Relaxed structures: I4/mmm Tb2O2Te(101) on P63/mmc MoSe2(0001)

3 cells of Tb2O2Te(101) on 8 of MoSe2(0001), with [1-1-1] along [11-20]; the film is strained by +1.9% and −2.8% in the plane and +0.6% along its normal. The learned potential PET-MAD placed the film on the substrate, for up to three pairs of terminations. DFT then relaxed up to 6 Å on each side of the interface, with the rest of the substrate held and the rest of the film rigid, and the same atoms of each slab alone.

The interface (32 Mo, 36 O, 64 Se, 36 Tb and 18 Te atoms), relaxed in r2SCAN+rVV10:
186
Lattice="-6.6199 0 0 3.31 -11.466 0 0 0 60.48" pbc="T T F"
Se -1.65 -10.511 6.919
Se 1.66 -10.511 6.919
Se -3.305 -7.644 6.919
Se 0.005 -7.644 6.919
Se -4.96 -4.778 6.919
Se -1.65 -4.778 6.919
Se -3.305 -1.911 6.919
Se 0.005 -1.911 6.919
Mo -3.307 -9.556 8.574
Mo 0.003 -9.556 8.574
Mo -1.652 -6.689 8.574
Mo 1.658 -6.689 8.574
Mo -3.307 -3.823 8.574
Mo 0.003 -3.823 8.574
Mo -4.962 -0.956 8.574
Mo -1.652 -0.956 8.574
Se -1.653 -10.512 10.223
Se 1.657 -10.512 10.223
Se -3.307 -7.646 10.223
Se 0.002 -7.646 10.223
Se -4.962 -4.779 10.223
Se -1.653 -4.779 10.223
Se -3.307 -1.913 10.223
Se 0.002 -1.913 10.223
Se -3.31 -9.555 13.508
Se 0 -9.555 13.508
Se -1.655 -6.688 13.508
Se 1.655 -6.688 13.508
Se -3.31 -3.822 13.508
Se 0 -3.822 13.508
Se -4.965 -0.956 13.508
Se -1.655 -0.956 13.508
Mo -1.655 -10.51 15.167
Mo 1.655 -10.51 15.167
Mo -3.31 -7.644 15.167
Mo 0 -7.644 15.167
Mo -4.965 -4.777 15.167
Mo -1.655 -4.777 15.167
Mo -3.31 -1.911 15.167
Mo 0 -1.911 15.167
Se -3.31 -9.555 16.826
Se 0 -9.555 16.826
Se -1.655 -6.688 16.826
Se 1.655 -6.688 16.826
Se -3.31 -3.822 16.826
Se 0 -3.822 16.826
Se -4.965 -0.956 16.826
Se -1.655 -0.956 16.826
Se -1.655 -10.51 20.071
Se 1.655 -10.51 20.071
Se -3.31 -7.644 20.071
Se 0 -7.644 20.071
Se -4.965 -4.777 20.071
Se -1.655 -4.777 20.071
Se -3.31 -1.911 20.071
Se 0 -1.911 20.071
Mo -3.31 -9.555 21.73
Mo 0 -9.555 21.73
Mo -1.655 -6.688 21.73
Mo 1.655 -6.688 21.73
Mo -3.31 -3.822 21.73
Mo 0 -3.822 21.73
Mo -4.965 -0.956 21.73
Mo -1.655 -0.956 21.73
Se -1.655 -10.51 23.389
Se 1.655 -10.51 23.389
Se -3.31 -7.644 23.389
Se 0 -7.644 23.389
Se -4.965 -4.777 23.389
Se -1.655 -4.777 23.389
Se -3.31 -1.911 23.389
Se 0 -1.911 23.389
Se -3.3 -9.559 26.631
Se 0.015 -9.556 26.62
Se -1.628 -6.688 26.642
Se 1.674 -6.688 26.644
Se -1.636 -0.974 26.639
Se -3.274 -3.837 26.665
Se 0.023 -3.837 26.661
Se -4.938 -0.971 26.651
Mo -1.629 -10.499 28.281
Mo 1.652 -10.523 28.284
Mo 0.016 -7.662 28.298
Mo -3.285 -7.643 28.286
Mo -4.936 -4.786 28.31
Mo -1.622 -4.803 28.33
Mo -3.271 -1.921 28.315
Mo 0.012 -1.918 28.305
Se -3.315 -9.571 29.921
Se -4.938 -0.939 29.92
Se 0.015 -9.565 29.97
Se -1.624 -6.722 29.98
Se 1.669 -6.714 29.957
Se -3.272 -3.828 29.972
Se 0.031 -3.825 29.979
Se -1.631 -0.948 29.982
Tb -3.586 -8.086 32.752
Tb -4.729 -4.279 32.757
Tb -5.842 -0.444 32.803
O -2.136 -9.748 32.884
O -3.26 -5.913 32.857
O -4.394 -2.111 32.877
Te 1.347 -10.686 33.766
Te 0.244 -6.886 33.765
Te -0.872 -3.05 33.812
O -2.985 -7.905 34.789
O -4.103 -4.094 34.789
O -5.184 -0.262 34.815
Tb -1.442 -9.527 34.979
Tb -2.556 -5.706 34.962
Tb -3.662 -1.899 34.965
Tb 2.106 -8.349 36.343
Tb 0.995 -4.532 36.348
Tb -0.106 -0.709 36.352
O -2.958 -9.967 36.627
O -4.059 -6.147 36.623
O -5.164 -2.33 36.628
Te 0.369 -10.986 37.577
Te -0.736 -7.165 37.574
Te -1.843 -3.345 37.588
O -4.018 -8.216 38.502
O -5.121 -4.394 38.502
O -6.224 -0.573 38.502
Tb -2.504 -9.822 38.819
Tb -3.608 -6 38.819
Tb -4.711 -2.178 38.819
Tb 1.087 -8.703 40.065
Tb -0.016 -4.88 40.065
Tb -1.12 -1.058 40.065
O 2.599 -10.309 40.38
O 1.496 -6.487 40.38
O 0.393 -2.666 40.38
Te -0.706 -11.346 41.319
Te -1.809 -7.524 41.319
Te -2.912 -3.702 41.319
O 1.507 -8.562 42.262
O 0.403 -4.739 42.262
O -0.7 -0.917 42.262
Tb -3.6 -10.167 42.579
Tb -4.703 -6.345 42.579
Tb -5.806 -2.523 42.579
Tb -0.009 -9.047 43.825
Tb -1.112 -5.225 43.825
Tb -2.215 -1.403 43.825
O 1.504 -10.655 44.14
O 0.4 -6.832 44.14
O -0.703 -3.01 44.14
Te -2.904 -7.869 45.079
Te -4.008 -4.047 45.079
Te -5.111 -0.225 45.079
O 0.411 -8.906 46.022
O -0.692 -5.085 46.022
O -1.795 -1.262 46.022
Tb 1.925 -10.512 46.339
Tb 0.822 -6.69 46.339
Tb -0.282 -2.868 46.339
Tb -1.104 -9.392 47.585
Tb -2.207 -5.57 47.585
Tb -3.311 -1.748 47.585
O 0.408 -10.999 47.9
O -0.695 -7.177 47.9
O -1.798 -3.355 47.9
Te -4 -8.214 48.839
Te -5.103 -4.392 48.839
Te -6.207 -0.57 48.839
O -0.668 -9.248 49.769
O -1.772 -5.426 49.769
O -2.875 -1.604 49.769
Tb 0.898 -10.864 50.028
Tb -0.205 -7.042 50.028
Tb -1.309 -3.22 50.028
Tb -2.164 -9.681 51.403
Tb -3.267 -5.859 51.403
Tb -4.371 -2.038 51.403
O -0.637 -11.308 51.582
O -1.74 -7.486 51.582
O -2.843 -3.664 51.582
Te 1.667 -8.513 52.611
Te 0.564 -4.691 52.611
Te -0.54 -0.869 52.611
O -1.423 -9.463 53.544
O -2.527 -5.641 53.544
O -3.63 -1.819 53.544
Tb 0.015 -11.118 53.559
Tb -1.089 -7.296 53.559
Tb -2.192 -3.474 53.559

The strained slab of I4/mmm Tb2O2Te(101) alone (36 O, 36 Tb and 18 Te atoms), relaxed in r2SCAN+rVV10:
90
Lattice="-6.6199 0 0 3.31 -11.466 0 0 0 34.56" pbc="T T F"
O -2.21 -9.762 6.912
Tb -3.663 -8.111 6.893
O -3.313 -5.94 6.912
Tb -4.767 -4.289 6.894
O -4.417 -2.118 6.912
Tb -5.87 -0.467 6.893
Te 1.324 -10.717 7.841
Te 0.22 -6.895 7.842
Te -0.883 -3.074 7.842
O -3.004 -7.916 8.875
O -4.107 -4.094 8.875
O -5.211 -0.272 8.875
Tb -1.462 -9.538 9.041
Tb -2.565 -5.716 9.041
Tb -3.669 -1.894 9.041
Tb 2.074 -8.36 10.433
Tb 0.97 -4.538 10.433
Tb -0.133 -0.716 10.433
O -2.972 -9.975 10.697
O -4.076 -6.153 10.697
O -5.179 -2.331 10.697
Te 0.345 -10.987 11.643
Te -0.758 -7.165 11.642
Te -1.862 -3.343 11.642
O -4.034 -8.221 12.58
O -5.137 -4.399 12.58
O -6.24 -0.577 12.58
Tb -2.52 -9.827 12.898
Tb -3.623 -6.005 12.898
Tb -4.727 -2.183 12.898
Tb 1.071 -8.707 14.143
Tb -0.032 -4.885 14.143
Tb -1.136 -1.063 14.143
O 2.583 -10.314 14.459
O 1.48 -6.492 14.459
O 0.377 -2.67 14.459
Te -0.722 -11.35 15.398
Te -1.825 -7.528 15.398
Te -2.928 -3.706 15.398
O 1.491 -8.566 16.34
O 0.388 -4.744 16.34
O -0.716 -0.922 16.34
Tb -3.615 -10.172 16.658
Tb -4.719 -6.35 16.658
Tb -5.822 -2.528 16.658
Tb -0.024 -9.052 17.903
Tb -1.128 -5.23 17.903
Tb -2.231 -1.408 17.903
O 1.488 -10.659 18.219
O 0.385 -6.837 18.219
O -0.719 -3.015 18.219
Te -2.92 -7.873 19.158
Te -4.024 -4.051 19.158
Te -5.127 -0.229 19.158
O 0.395 -8.911 20.1
O -0.708 -5.089 20.1
O -1.811 -1.267 20.1
Tb 1.909 -10.517 20.418
Tb 0.806 -6.695 20.418
Tb -0.298 -2.873 20.418
Tb -1.12 -9.397 21.663
Tb -2.223 -5.575 21.663
Tb -3.326 -1.753 21.663
O 0.393 -11.004 21.979
O -0.711 -7.182 21.979
O -1.814 -3.36 21.979
Te -4.016 -8.218 22.918
Te -5.119 -4.396 22.918
Te -6.222 -0.574 22.918
O -0.684 -9.252 23.848
O -1.788 -5.43 23.848
O -2.891 -1.608 23.848
Tb 0.882 -10.869 24.107
Tb -0.221 -7.047 24.107
Tb -1.325 -3.225 24.107
Tb -2.18 -9.686 25.481
Tb -3.283 -5.864 25.481
Tb -4.387 -2.042 25.481
O -0.653 -11.312 25.66
O -1.756 -7.49 25.66
O -2.859 -3.668 25.66
Te 1.651 -8.517 26.69
Te 0.548 -4.695 26.69
Te -0.555 -0.873 26.69
Tb -0.001 -11.122 27.638
O -1.439 -9.467 27.623
Tb -1.105 -7.3 27.638
O -2.542 -5.645 27.623
Tb -2.208 -3.478 27.638
O -3.646 -1.823 27.623
